Relaxed structures from a DFT study of the Y vacancy on Al-terminated D019 Al3Y(10-11)

They can include metastable forms and reference structures, such as a clean host or a free molecule. Learned potentials proposed many of the starting structures, and made any amorphous part.

A slab (Al90Y29), relaxed in r2SCAN with the first 50 atoms held:
119
Lattice="15.7481 7.1158 0 0 14.2316 0 0 0 25" pbc="T T F"
Al 1.369 6.77 6.5
Al 4.93 6.77 6.5
Al 7.668 6.77 6.5
Al 11.23 6.77 6.5
Al 13.967 6.77 6.5
Al 1.781 13.886 6.5
Al 4.518 13.886 6.5
Al 8.08 13.886 6.5
Al 10.818 13.886 6.5
Al 14.379 13.886 6.5
Y 0 1.909 7.591
Y 3.15 9.025 7.591
Y 9.449 9.025 7.591
Y 6.299 16.141 7.591
Y 12.599 16.141 7.591
Al 3.15 1.727 7.744
Al 0 8.843 7.744
Al 6.299 8.843 7.744
Al 12.599 8.843 7.744
Al 9.449 15.959 7.744
Al 0 4.953 8.022
Al 6.299 4.953 8.022
Al 3.15 12.069 8.022
Al 9.449 12.069 8.022
Al 12.599 19.184 8.022
Y 3.15 4.77 8.175
Y 9.449 4.77 8.175
Y 0 11.886 8.175
Y 6.299 11.886 8.175
Y 12.599 11.886 8.175
Al 1.369 7.025 9.266
Al 4.93 7.025 9.266
Al 7.668 7.025 9.266
Al 11.23 7.025 9.266
Al 13.967 7.025 9.266
Al 1.781 14.141 9.266
Al 4.518 14.141 9.266
Al 8.08 14.141 9.266
Al 10.818 14.141 9.266
Al 14.379 14.141 9.266
Al 1.781 2.588 10.003
Al 4.518 2.588 10.003
Al 1.369 9.704 10.003
Al 4.93 9.704 10.003
Al 7.668 9.704 10.003
Al 11.23 9.704 10.003
Al 13.967 9.704 10.003
Al 8.08 16.82 10.003
Al 10.818 16.82 10.003
Al 14.379 16.82 10.003
Y 6.311 4.827 10.995
Y 3.138 11.968 11.086
Y 9.441 11.962 11.099
Y 12.563 19.085 11.142
Al 3.213 4.75 11.223
Al 9.403 4.744 11.239
Y 0.047 4.857 11.165
Al 6.29 11.856 11.219
Al 15.728 18.973 11.248
Al 12.611 11.847 11.253
Al 6.301 7.89 11.543
Al 3.167 15.003 11.526
Al 9.436 14.992 11.521
Al 15.745 15.019 11.536
Al 12.6 7.9 11.55
Y 6.301 14.873 11.586
Y 0.018 0.692 11.698
Y 3.156 7.796 11.691
Y 9.446 7.797 11.651
Y 12.586 14.907 11.667
Al 4.943 10.07 12.738
Al 8.008 17.122 12.74
Al 1.882 2.945 12.781
Al 4.621 2.893 12.805
Al 1.332 10.033 12.759
Al 11.234 10.037 12.788
Al 13.956 10.02 12.811
Al 7.651 10.062 12.75
Al 10.749 17.148 12.763
Al 14.373 17.139 12.795
Al 4.733 5.646 13.409
Al 7.906 5.703 13.421
Al 1.912 5.599 13.523
Al 10.709 5.639 13.477
Al 1.374 12.754 13.485
Al 4.88 12.811 13.451
Al 7.649 12.802 13.451
Al 11.209 12.761 13.455
Al 13.969 12.759 13.501
Al 14.368 19.875 13.498
Y 0.068 7.84 14.59
Y 12.509 7.835 14.629
Y 6.277 8.079 14.613
Y 9.451 15.009 14.569
Y 3.085 15.059 14.584
Al 9.314 7.736 14.802
Al 12.622 14.864 14.813
Al 6.243 15.052 14.781
Al 6.392 3.572 14.9
Al 3.275 7.397 14.938
Al 15.716 7.764 14.876
Y 0.089 3.706 15.13
Y 3.155 10.689 15.074
Y 9.402 10.82 15.101
Al 12.598 10.918 15.141
Y 12.522 17.927 15.119
Al 9.309 18.042 15.052
Al 3.389 3.893 15.151
Al 0.005 10.897 15.151
Al 6.263 11.051 15.175
Al 5.12 5.661 16.131
Al 7.779 5.813 16.096
Al 1.433 12.97 16.13
Al 11.225 12.997 16.114
Al 4.816 13.103 16.1
Al 7.631 13.12 16.109
Al 10.607 5.806 16.185
Al 13.987 13.003 16.174
Al 14.38 20.08 16.162

A slab (Al90Y29), relaxed in r2SCAN with the first 50 atoms held:
119
Lattice="15.7481 7.1158 0 0 14.2316 0 0 0 25" pbc="T T F"
Al 1.369 6.77 6.5
Al 4.93 6.77 6.5
Al 7.668 6.77 6.5
Al 11.23 6.77 6.5
Al 13.967 6.77 6.5
Al 1.781 13.886 6.5
Al 4.518 13.886 6.5
Al 8.08 13.886 6.5
Al 10.818 13.886 6.5
Al 14.379 13.886 6.5
Y 0 1.909 7.591
Y 3.15 9.025 7.591
Y 9.449 9.025 7.591
Y 6.299 16.141 7.591
Y 12.599 16.141 7.591
Al 3.15 1.727 7.744
Al 0 8.843 7.744
Al 6.299 8.843 7.744
Al 12.599 8.843 7.744
Al 9.449 15.959 7.744
Al 0 4.953 8.022
Al 6.299 4.953 8.022
Al 3.15 12.069 8.022
Al 9.449 12.069 8.022
Al 12.599 19.184 8.022
Y 3.15 4.77 8.175
Y 9.449 4.77 8.175
Y 0 11.886 8.175
Y 6.299 11.886 8.175
Y 12.599 11.886 8.175
Al 1.369 7.025 9.266
Al 4.93 7.025 9.266
Al 7.668 7.025 9.266
Al 11.23 7.025 9.266
Al 13.967 7.025 9.266
Al 1.781 14.141 9.266
Al 4.518 14.141 9.266
Al 8.08 14.141 9.266
Al 10.818 14.141 9.266
Al 14.379 14.141 9.266
Al 1.781 2.588 10.003
Al 4.518 2.588 10.003
Al 1.369 9.704 10.003
Al 4.93 9.704 10.003
Al 7.668 9.704 10.003
Al 11.23 9.704 10.003
Al 13.967 9.704 10.003
Al 8.08 16.82 10.003
Al 10.818 16.82 10.003
Al 14.379 16.82 10.003
Y 6.299 4.835 10.979
Y 0.05 4.846 11.138
Y 3.138 11.972 11.105
Y 9.46 11.972 11.105
Y 12.549 19.077 11.138
Al 3.231 4.742 11.245
Al 9.367 4.742 11.245
Al 12.626 11.846 11.245
Al 6.299 11.858 11.206
Al 15.72 18.962 11.245
Al 6.299 7.896 11.531
Al 12.6 7.897 11.541
Al 3.175 15.014 11.517
Al 9.424 15.015 11.517
Al 15.746 15.013 11.54
Y 6.299 14.881 11.579
Y 0.017 0.68 11.674
Y 3.156 7.805 11.659
Y 9.442 7.805 11.659
Y 12.581 14.911 11.674
Al 1.885 2.92 12.756
Al 1.348 10.033 12.778
Al 11.251 10.033 12.778
Al 13.969 10.015 12.803
Al 4.945 10.079 12.751
Al 7.653 10.079 12.751
Al 14.377 17.131 12.802
Al 10.713 17.152 12.756
Al 4.729 2.906 12.881
Al 7.87 17.138 12.881
Al 4.71 5.679 13.423
Al 7.888 5.678 13.423
Al 4.922 12.804 13.434
Al 7.676 12.804 13.434
Al 1.915 5.629 13.48
Al 10.683 5.629 13.48
Al 1.333 12.746 13.476
Al 11.266 12.745 13.476
Al 14.003 12.756 13.482
Al 14.343 19.872 13.482
Y 3.089 14.993 14.541
Y 9.509 14.992 14.54
Y 0.109 7.835 14.604
Y 12.489 7.835 14.604
Y 6.299 8.088 14.585
Al 6.299 15.054 14.652
Al 3.295 7.715 14.822
Al 9.303 7.714 14.822
Al 15.68 7.746 14.827
Al 12.666 14.861 14.827
Y 0.104 3.686 15.104
Al 3.334 3.804 15.069
Y 3.168 10.816 15.096
Y 9.43 10.816 15.096
Al 12.619 10.904 15.144
Y 12.495 17.917 15.104
Al 9.265 18.035 15.07
Al 15.728 18.02 15.144
Al 6.299 11.066 15.185
Al 4.896 5.799 16.054
Al 7.702 5.798 16.054
Al 1.351 12.995 16.128
Al 11.247 12.995 16.128
Al 14.024 12.97 16.144
Al 4.916 13.164 16.077
Al 7.682 13.164 16.077
Al 14.322 20.086 16.144
Al 2.011 5.789 16.172
Al 10.588 5.788 16.171

A slab (Al90Y29), relaxed in r2SCAN with the first 50 atoms held:
119
Lattice="15.7481 7.1158 0 0 14.2316 0 0 0 25" pbc="T T F"
Al 1.369 6.77 6.5
Al 4.93 6.77 6.5
Al 7.668 6.77 6.5
Al 11.23 6.77 6.5
Al 13.967 6.77 6.5
Al 1.781 13.886 6.5
Al 4.518 13.886 6.5
Al 8.08 13.886 6.5
Al 10.818 13.886 6.5
Al 14.379 13.886 6.5
Y 0 1.909 7.591
Y 3.15 9.025 7.591
Y 9.449 9.025 7.591
Y 6.299 16.141 7.591
Y 12.599 16.141 7.591
Al 3.15 1.727 7.744
Al 0 8.843 7.744
Al 6.299 8.843 7.744
Al 12.599 8.843 7.744
Al 9.449 15.959 7.744
Al 0 4.953 8.022
Al 6.299 4.953 8.022
Al 3.15 12.069 8.022
Al 9.449 12.069 8.022
Al 12.599 19.184 8.022
Y 3.15 4.77 8.175
Y 9.449 4.77 8.175
Y 0 11.886 8.175
Y 6.299 11.886 8.175
Y 12.599 11.886 8.175
Al 1.369 7.025 9.266
Al 4.93 7.025 9.266
Al 7.668 7.025 9.266
Al 11.23 7.025 9.266
Al 13.967 7.025 9.266
Al 1.781 14.141 9.266
Al 4.518 14.141 9.266
Al 8.08 14.141 9.266
Al 10.818 14.141 9.266
Al 14.379 14.141 9.266
Al 1.781 2.588 10.003
Al 4.518 2.588 10.003
Al 1.369 9.704 10.003
Al 4.93 9.704 10.003
Al 7.668 9.704 10.003
Al 11.23 9.704 10.003
Al 13.967 9.704 10.003
Al 8.08 16.82 10.003
Al 10.818 16.82 10.003
Al 14.379 16.82 10.003
Y 3.15 11.908 10.985
Y 0.005 4.838 11.11
Y 6.294 4.838 11.11
Y 9.416 11.985 11.118
Y 12.631 19.101 11.118
Al 9.477 4.767 11.238
Al 0.029 11.869 11.218
Al 6.27 11.869 11.218
Al 12.571 11.882 11.238
Al 3.15 4.682 11.286
Al -0.001 7.893 11.536
Al 6.3 7.893 11.536
Al 12.584 7.914 11.541
Al 9.463 15.03 11.541
Y 9.447 7.823 11.643
Y 15.718 7.808 11.587
Al 3.15 14.906 11.645
Y 6.33 14.924 11.587
Y 12.601 14.939 11.643
Y 3.15 7.778 11.668
Al 1.358 10.047 12.726
Al 4.941 10.047 12.726
Al 7.636 10.073 12.778
Al 11.201 10.077 12.805
Al 13.917 10.08 12.753
Al 8.13 17.196 12.753
Al 10.846 17.192 12.805
Al 14.412 17.189 12.778
Al 1.785 2.798 12.865
Al 4.514 2.798 12.865
Al 7.554 12.826 13.442
Al 1.612 12.892 13.357
Al 4.688 12.892 13.357
Al 14.493 19.942 13.442
Al 1.76 5.616 13.479
Al 4.539 5.616 13.479
Al 8.094 5.712 13.458
Al 10.852 5.73 13.468
Al 11.195 12.846 13.468
Al 13.953 12.828 13.458
Al 0.308 0.719 14.629
Y 0.034 7.935 14.587
Y 6.265 7.935 14.588
Y 12.695 7.945 14.598
Al 5.991 14.951 14.63
Y 9.352 15.061 14.598
Al 3.15 7.629 14.835
Al 9.468 7.873 14.796
Al 12.58 14.989 14.797
Al 3.15 3.72 15.081
Y 6.387 3.715 15.108
Y 3.15 10.619 15.073
Y 15.66 10.831 15.108
Al 0.137 11.036 15.112
Al 6.162 11.036 15.112
Y 9.339 10.958 15.139
Al 12.539 11.015 15.135
Al 9.508 18.131 15.135
Y 12.709 18.074 15.138
Al 1.751 13.124 15.98
Al 4.547 13.125 15.979
Al 8.091 5.967 16.116
Al 10.849 6.006 16.131
Al 11.198 13.122 16.131
Al 13.956 13.083 16.116
Al 7.412 13.171 16.106
Al 14.636 20.287 16.106
Al 1.757 5.79 16.151
Al 4.542 5.791 16.151
